Relaxed crystal structures

Tb2FeCo2 (Immm), relaxed in r2SCAN:
{"group": "Immm", "cell": {"a": 4.036, "b": 5.143, "c": 8.66}, "sites": [["Tb", "4i", 0, 0, 0.3], ["Fe", "2b", 0, 0.5, 0.5], ["Co", "4g", 0, 0.2671, 0]]}

Tb2FeCo2 (Cmce), relaxed in r2SCAN:
{"group": "Cmce", "cell": {"a": 5.293, "b": 9.488, "c": 7.155}, "sites": [["Tb", "8f", 0, 0.1647, 0.4052], ["Fe", "4a", 0, 0, 0], ["Co", "8e", 0.25, 0.4204, 0.25]]}

UCoGa (P-62m), relaxed in r2SCAN:
{"group": "P-62m", "cell": {"a": 6.631, "c": 3.931}, "sites": [["U", "3f", 0.4272, 0, 0], ["Co", "1a", 0, 0, 0], ["Co", "2d", "1/3", "2/3", 0.5], ["Ga", "3g", 0.7652, 0, 0.5]]}

Mn3Au11 (C2/m), relaxed in r2SCAN:
{"group": "C2/m", "cell": {"a": 9.195, "b": 4.023, "c": 13.017, "beta": 98.16}, "sites": [["Mn", "2a", 0, 0, 0], ["Mn", "4i", 0.4276, 0, 0.6449], ["Au", "2c", 0, 0, 0.5], ["Au", "4i", 0.1411, 0, 0.2154], ["Au", "4i", 0.1402, 0, 0.7109], ["Au", "4i", 0.2845, 0, 0.4288], ["Au", "4i", 0.2871, 0, 0.9307], ["Au", "4i", 0.4316, 0, 0.1421]]}

Mn2Pd5Cu (I4/mmm), relaxed in r2SCAN:
{"group": "I4/mmm", "cell": {"a": 5.54, "c": 7.522}, "sites": [["Mn", "4c", 0, 0.5, 0], ["Pd", "2a", 0, 0, 0], ["Pd", "8f", 0.25, 0.25, 0.25], ["Cu", "2b", 0, 0, 0.5]]}
